Relaxed structures from a DFT study of gaseous In(OAc)3; name: tris(acetato)indium

They can include metastable forms and fragments. An ion may have rearranged or come apart. Learned potentials proposed many of the starting structures.

The neutral form of In(OAc)3 (6 C, 9 H, 1 In and 6 O atoms, singlet), relaxed in ωB97X-D3(BJ):
22
pbc="F F F"
In 0.002 -0.024 -0.015
O -0.209 2.151 -0.156
C -1.277 2.101 0.533
C -2.017 3.357 0.891
O -1.696 0.971 0.941
H -1.698 3.66 1.901
H -1.774 4.164 0.188
H -3.097 3.166 0.918
O -0.904 -0.731 -1.877
C 0.241 -0.768 -2.431
C 0.376 -1.168 -3.872
O 1.264 -0.432 -1.755
H -0.416 -1.874 -4.149
H 1.371 -1.592 -4.06
H 0.263 -0.26 -4.485
O 0.114 -1.878 1.142
C 1.046 -1.388 1.855
C 1.641 -2.178 2.985
O 1.449 -0.205 1.615
H 1.502 -3.253 2.82
H 1.115 -1.892 3.909
H 2.703 -1.928 3.105

The cation of In(OAc)3 (6 C, 9 H, 1 In and 6 O atoms, charge +1, doublet), relaxed in ωB97X-D3(BJ):
22
pbc="F F F"
In -0.086 0.636 -0.276
O 0.332 2.435 0.786
C -0.92 2.665 0.902
C -1.426 3.897 1.574
O -1.724 1.807 0.389
H -2.446 3.742 1.946
H -0.743 4.2 2.377
H -1.445 4.7 0.82
O 1.112 0.365 -2.009
C 0.366 -0.593 -2.414
C 0.622 -1.278 -3.714
O -0.626 -0.916 -1.671
H 1.689 -1.239 -3.966
H 0.064 -0.73 -4.49
H 0.248 -2.309 -3.686
O 0.452 -0.771 1.263
C 0.491 -2.015 1.258
C 0.89 -2.838 2.448
O 0.191 -2.722 0.228
H 0.178 -2.606 3.255
H 1.9 -2.513 2.745
H 0.882 -3.915 2.233

The anion of In(OAc)3 (6 C, 9 H, 1 In and 6 O atoms, charge -1, doublet), relaxed in ωB97X-D3(BJ):
22
pbc="F F F"
In -0.751 -0.782 -0.329
O -2.97 0.628 0.56
C -2.262 1.546 0.12
C -2.711 2.998 0.228
O -1.118 1.364 -0.44
H -2.654 3.478 -0.761
H -3.733 3.062 0.624
H -2.02 3.535 0.896
O 1.246 -0.559 -1.176
C 1.07 -0.53 -2.449
C 2.329 -0.314 -3.278
O -0.036 -0.657 -2.997
H 2.719 0.696 -3.074
H 2.112 -0.414 -4.35
H 3.102 -1.035 -2.975
O 0.337 -2.78 1.241
C 0.436 -1.803 1.999
C 1.097 -1.941 3.364
O 0.016 -0.624 1.706
H 1.315 -2.994 3.588
H 0.444 -1.513 4.14
H 2.034 -1.363 3.365
